Relaxed surfaces of OBi2Rb6 (R-3)

Miller indices refer to the conventional cell with roughly a = 10.1 Å, c = 12.1 Å. A slab's termination, or an adsorbate's site, needn't be the most stable one. Unless it was free, the lattice is the bulk crystal's, which may come from another functional.

A (10-11) slab (4 Bi, 2 O and 12 Rb atoms), relaxed in r2SCAN with the first 7 atoms held:
18
Lattice="7.0961 0 0 -0.1014 7.0954 0 0 0 29.593" pbc="T T F"
Bi 4.227 4.288 13.281
Rb 5.541 0.703 13.663
Rb 0.623 4.652 14.548
Rb 2.048 1.179 15.045
O 6.792 6.89 15.92
Rb 4.541 5.505 16.796
Rb 5.966 2.032 17.292
Rb 1.355 1.142 8.03
O 6.7 0.171 9.475
Rb 4.341 6.166 9.889
Rb 5.989 2.59 10.302
Rb 0.93 6.032 11.257
Bi 2.443 2.503 11.454
Rb 0.902 6.096 18.281
Bi 2.403 2.52 18.402
Bi 4.154 4.22 20.357
Rb 4.006 0.645 21.141
Rb 0.599 3.639 21.393

A (10-11) slab (8 Bi, 4 O and 24 Rb atoms), relaxed in r2SCAN with the first 12 atoms held:
36
Lattice="7.0961 0 0 0.2029 14.1908 0 0 0 30.0893" pbc="T T F"
Bi 4.227 2.91 13.777
Bi 4.329 10.006 13.777
Rb 0.623 1.648 14.159
Rb 0.725 8.743 14.159
Rb 4.643 6.508 15.045
Rb 4.744 13.604 15.045
Rb 1.15 5.134 15.541
Rb 1.251 12.229 15.541
O 6.792 0.309 16.417
O 6.893 7.404 16.417
Rb 5.439 2.579 17.292
Rb 5.541 9.674 17.292
Rb 5.98 0.926 7.227
Rb 1.088 5.879 8.391
Rb 1.641 12.679 8.536
O 7.052 0.502 9.507
O 0.197 7.589 9.975
Rb 6.175 9.843 10.278
Rb 6.121 2.842 10.528
Rb 2.375 1.224 10.631
Rb 2.611 8.237 10.785
Rb 6.102 13.292 11.495
Rb 6.033 6.244 11.763
Bi 2.471 4.69 11.942
Bi 2.583 11.814 11.965
Rb 1.828 1.109 17.991
Rb 1.91 8.244 17.992
Rb 6.077 6.187 18.83
Bi 2.526 4.712 18.887
Bi 2.61 11.778 18.884
Rb 5.993 13.368 18.989
Bi 4.265 3.018 20.783
Bi 4.21 9.973 20.77
Rb 0.72 2.931 21.681
Rb 0.713 10.728 21.812
Rb 3.544 6.51 21.942

A (11-20) slab (6 Bi, 3 O and 18 Rb atoms), relaxed in r2SCAN with the first 11 atoms held:
27
Lattice="7.0961 0 0 -0.2029 9.9614 0 0 0 30.47" pbc="T T F"
Rb 1.352 0.97 12.413
Rb 5.642 4.011 13.003
Rb 2.149 5.329 13.634
Rb 6.067 7.529 14.604
Bi 4.43 1.275 15.235
O -0.101 4.981 15.235
Bi 2.463 8.687 15.235
Rb 0.826 2.433 15.866
Rb 4.744 4.632 16.836
Rb 1.251 5.951 17.467
Rb 5.541 8.991 18.057
Rb 5.637 8.721 8.014
Rb 2.073 0.712 8.482
Rb 6.23 3.087 9.203
O 0.042 0.043 9.95
Bi 2.696 3.744 10.314
Bi 4.384 6.308 10.371
Rb 0.865 7.343 10.513
Rb 4.734 9.82 11.634
Rb 2.159 0.141 18.836
Rb 6.028 2.618 19.957
Bi 2.51 3.654 20.099
Bi 4.197 6.217 20.156
O 6.852 9.918 20.52
Rb 0.663 6.875 21.267
Rb 4.821 9.249 21.988
Rb 1.256 1.24 22.456

A (12-32) slab (8 Bi, 4 O and 24 Rb atoms), relaxed in r2SCAN with the first 18 atoms held:
36
Lattice="9.9634 0 0 -0.1445 12.3484 0 0 0 26.0962" pbc="T T F"
Bi 8.49 9.729 10.853
Rb 2.422 3.057 11.242
Rb 0.798 6.691 11.437
Rb 5.14 8.199 11.46
O 9.819 4.076 11.596
Rb 4.39 12.302 11.732
Rb 8.877 1.461 11.756
Rb 7.253 5.095 11.951
Bi 1.04 10.772 12.339
Bi 3.509 5.593 13.757
Rb 7.259 11.269 14.145
Rb 5.78 2.555 14.341
Rb 0.158 4.063 14.364
O 4.693 12.288 14.5
Rb 9.372 8.166 14.636
Rb 3.75 9.674 14.659
Rb 2.271 0.959 14.854
Bi 6.021 6.636 15.243
Bi 3.497 1.711 7.994
Rb 7.193 7.75 8.026
Rb 4.215 5.565 8.174
Rb 5.791 11.209 8.269
Rb 0.198 12.254 8.683
O 4.811 8.256 8.788
Rb 2.502 9.399 8.804
Rb 9.502 3.925 8.896
Bi 6.087 2.557 9.494
Bi 8.57 1.46 16.602
Rb 5.154 0.091 17.2
Rb 2.047 6.965 17.292
O 9.701 8.109 17.308
Rb 4.35 4.111 17.414
Rb 8.721 5.156 17.827
Rb 0.333 10.799 17.922
Bi 1.195 2.305 18.102
Rb 7.319 8.615 18.071
